Relaxed structures: Fm-3m Al(111) on P-3m1 MgCl2(0001)

12 cells of Al(111) on 7 of MgCl2(0001), with [11-2] along [5-4-10]; the film is strained by −1.8% and −1.8% in the plane and +1.7% along its normal. The learned potential PET-MAD placed the film on the substrate, for up to three pairs of terminations. DFT then relaxed up to 6 Å on each side of the interface, with the rest of the substrate held and the rest of the film rigid, and the same atoms of each slab alone.

The interface (Al72Cl56Mg28), relaxed in r2SCAN+rVV10:
156
Lattice="-1.8074 9.3914 0 -7.2295 -6.261 0 0 0 50.4" pbc="T T F"
Cl -7.233 -2.091 7.516
Cl -3.618 -2.091 7.516
Cl -5.426 1.04 7.516
Cl -1.811 1.04 7.516
Cl -7.233 4.17 7.516
Cl -3.618 4.17 7.516
Cl -1.811 7.301 7.516
Mg -5.429 -3.135 8.894
Mg -7.236 -0.005 8.894
Mg -3.621 -0.005 8.894
Mg -0.006 -0.005 8.894
Mg -5.429 3.126 8.894
Mg -1.814 3.126 8.894
Mg -3.621 6.256 8.894
Cl -7.234 -4.179 10.259
Cl -5.427 -1.048 10.259
Cl -1.812 -1.048 10.259
Cl -7.234 2.082 10.259
Cl -3.62 2.082 10.259
Cl -5.427 5.213 10.259
Cl -1.812 5.213 10.259
Cl -7.229 -2.087 13.352
Cl -3.615 -2.087 13.352
Cl -5.422 1.043 13.352
Cl -1.807 1.044 13.352
Cl -7.229 4.174 13.352
Cl -3.615 4.174 13.352
Cl -1.807 7.304 13.352
Mg -5.422 -3.131 14.718
Mg -7.229 0 14.718
Mg -3.615 0 14.718
Mg 0 0 14.718
Mg -5.422 3.13 14.718
Mg -1.807 3.131 14.718
Mg -3.615 6.261 14.718
Cl -7.229 -4.174 16.084
Cl -5.422 -1.043 16.084
Cl -1.807 -1.044 16.084
Cl -7.229 2.087 16.084
Cl -3.615 2.087 16.084
Cl -5.422 5.217 16.084
Cl -1.807 5.217 16.084
Cl -7.229 -2.087 19.197
Cl -3.615 -2.087 19.197
Cl -5.422 1.043 19.197
Cl -1.807 1.044 19.197
Cl -7.229 4.174 19.197
Cl -3.615 4.174 19.197
Cl -1.807 7.304 19.197
Mg -5.422 -3.131 20.563
Mg -7.229 0 20.563
Mg -3.615 0 20.563
Mg 0 0 20.563
Mg -5.422 3.13 20.563
Mg -1.807 3.131 20.563
Mg -3.615 6.261 20.563
Cl -7.229 -4.174 21.929
Cl -5.422 -1.043 21.929
Cl -1.807 -1.044 21.929
Cl -7.229 2.087 21.929
Cl -3.615 2.087 21.929
Cl -5.422 5.217 21.929
Cl -1.807 5.217 21.929
Cl -7.229 -2.079 24.946
Cl -3.615 -2.079 24.947
Cl -5.419 1.051 24.945
Cl -1.805 1.052 24.948
Cl -7.227 4.183 24.947
Cl -3.613 4.184 24.947
Cl -1.806 7.314 24.946
Mg -7.227 -6.252 26.313
Mg -5.422 -3.121 26.315
Mg -7.228 0.009 26.312
Mg -3.613 0.008 26.314
Mg -5.42 3.138 26.313
Mg -1.806 3.14 26.314
Mg -3.613 6.271 26.314
Cl -7.228 -4.165 27.681
Cl -5.422 -1.035 27.683
Cl -1.807 -1.035 27.682
Cl -7.226 2.096 27.681
Cl -3.613 2.096 27.681
Cl -5.421 5.226 27.683
Cl -1.806 5.229 27.681
Al -6.316 -4.626 31.308
Al -5.416 -2.017 31.298
Al -2.707 -1.491 31.308
Al -7.223 0.072 31.314
Al -4.51 0.596 31.314
Al -1.799 1.117 31.31
Al -6.314 2.682 31.302
Al -3.604 3.207 31.308
Al -0.896 3.724 31.309
Al -5.413 5.291 31.296
Al -2.704 5.816 31.299
Al -1.801 8.422 31.32
Al -6.623 -3.054 33.653
Al -3.913 -2.533 33.651
Al -5.721 -0.447 33.653
Al -3.009 0.076 33.654
Al -0.298 0.599 33.656
Al -7.527 1.641 33.654
Al -4.817 2.164 33.653
Al -2.105 2.685 33.653
Al -6.623 4.251 33.652
Al -3.912 4.773 33.651
Al -1.201 5.293 33.652
Al -3.009 7.379 33.654
Al -5.123 -3.574 35.994
Al -6.93 -1.487 35.994
Al -4.219 -0.965 35.994
Al -1.508 -0.443 35.994
Al -6.026 1.122 35.994
Al -3.315 1.644 35.994
Al -0.604 2.166 35.994
Al -7.834 3.209 35.994
Al -5.123 3.731 35.994
Al -2.412 4.253 35.994
Al -4.219 6.34 35.994
Al -1.508 6.861 35.994
Al -6.328 -4.617 38.328
Al -5.424 -2.008 38.328
Al -2.713 -1.486 38.328
Al -7.231 0.079 38.328
Al -4.52 0.6 38.328
Al -1.809 1.122 38.328
Al -6.328 2.687 38.328
Al -3.617 3.209 38.328
Al -0.905 3.731 38.328
Al -5.424 5.296 38.328
Al -2.713 5.818 38.328
Al -1.809 8.427 38.328
Al -6.626 -3.057 40.658
Al -3.914 -2.535 40.658
Al -5.722 -0.448 40.658
Al -3.011 0.074 40.658
Al -0.3 0.596 40.658
Al -7.529 1.639 40.658
Al -4.818 2.161 40.658
Al -2.107 2.683 40.658
Al -6.626 4.248 40.658
Al -3.914 4.77 40.658
Al -1.203 5.292 40.658
Al -3.011 7.379 40.658
Al -5.122 -3.585 43.005
Al -6.93 -1.498 43.005
Al -4.219 -0.977 43.005
Al -1.507 -0.455 43.005
Al -6.026 1.11 43.005
Al -3.315 1.632 43.005
Al -0.604 2.154 43.005
Al -7.833 3.197 43.005
Al -5.122 3.719 43.005
Al -2.411 4.241 43.005
Al -4.219 6.328 43.005
Al -1.507 6.85 43.005

The strained slab of Fm-3m Al(111) alone (Al72), relaxed in r2SCAN+rVV10:
72
Lattice="-1.8074 9.3914 0 -7.2295 -6.261 0 0 0 25.6" pbc="T T F"
Al -6.321 -4.62 6.956
Al -5.418 -2.011 6.956
Al -2.707 -1.489 6.956
Al -7.225 0.076 6.956
Al -4.514 0.598 6.956
Al -1.803 1.119 6.956
Al -6.321 2.685 6.956
Al -3.61 3.206 6.956
Al -0.899 3.728 6.956
Al -5.418 5.293 6.956
Al -2.707 5.815 6.956
Al -1.803 8.424 6.956
Al -6.619 -3.057 9.303
Al -3.908 -2.535 9.303
Al -5.715 -0.448 9.303
Al -3.004 0.074 9.303
Al -0.293 0.595 9.303
Al -7.523 1.639 9.303
Al -4.812 2.16 9.303
Al -2.101 2.682 9.303
Al -6.619 4.247 9.303
Al -3.908 4.769 9.303
Al -1.197 5.291 9.303
Al -3.004 7.378 9.303
Al -5.115 -3.576 11.633
Al -6.923 -1.489 11.633
Al -4.212 -0.968 11.633
Al -1.5 -0.446 11.633
Al -6.019 1.119 11.633
Al -3.308 1.641 11.633
Al -0.597 2.163 11.633
Al -7.826 3.206 11.633
Al -5.115 3.728 11.633
Al -2.404 4.25 11.633
Al -4.212 6.337 11.633
Al -1.5 6.859 11.633
Al -6.32 -4.62 13.968
Al -5.416 -2.011 13.968
Al -2.705 -1.489 13.968
Al -7.224 0.076 13.968
Al -4.513 0.598 13.968
Al -1.802 1.119 13.968
Al -6.32 2.685 13.968
Al -3.609 3.206 13.968
Al -0.898 3.728 13.968
Al -5.416 5.293 13.968
Al -2.705 5.815 13.968
Al -1.802 8.424 13.968
Al -6.618 -3.059 16.298
Al -3.907 -2.538 16.298
Al -5.714 -0.451 16.298
Al -3.003 0.071 16.298
Al -0.292 0.593 16.298
Al -7.522 1.637 16.298
Al -4.811 2.158 16.298
Al -2.1 2.68 16.298
Al -6.618 4.245 16.298
Al -3.907 4.767 16.298
Al -1.196 5.289 16.298
Al -3.003 7.376 16.298
Al -5.115 -3.588 18.644
Al -6.922 -1.501 18.644
Al -4.211 -0.979 18.644
Al -1.5 -0.458 18.644
Al -6.018 1.108 18.644
Al -3.307 1.629 18.644
Al -0.596 2.151 18.644
Al -7.826 3.195 18.644
Al -5.115 3.716 18.644
Al -2.404 4.238 18.644
Al -4.211 6.325 18.644
Al -1.5 6.847 18.644
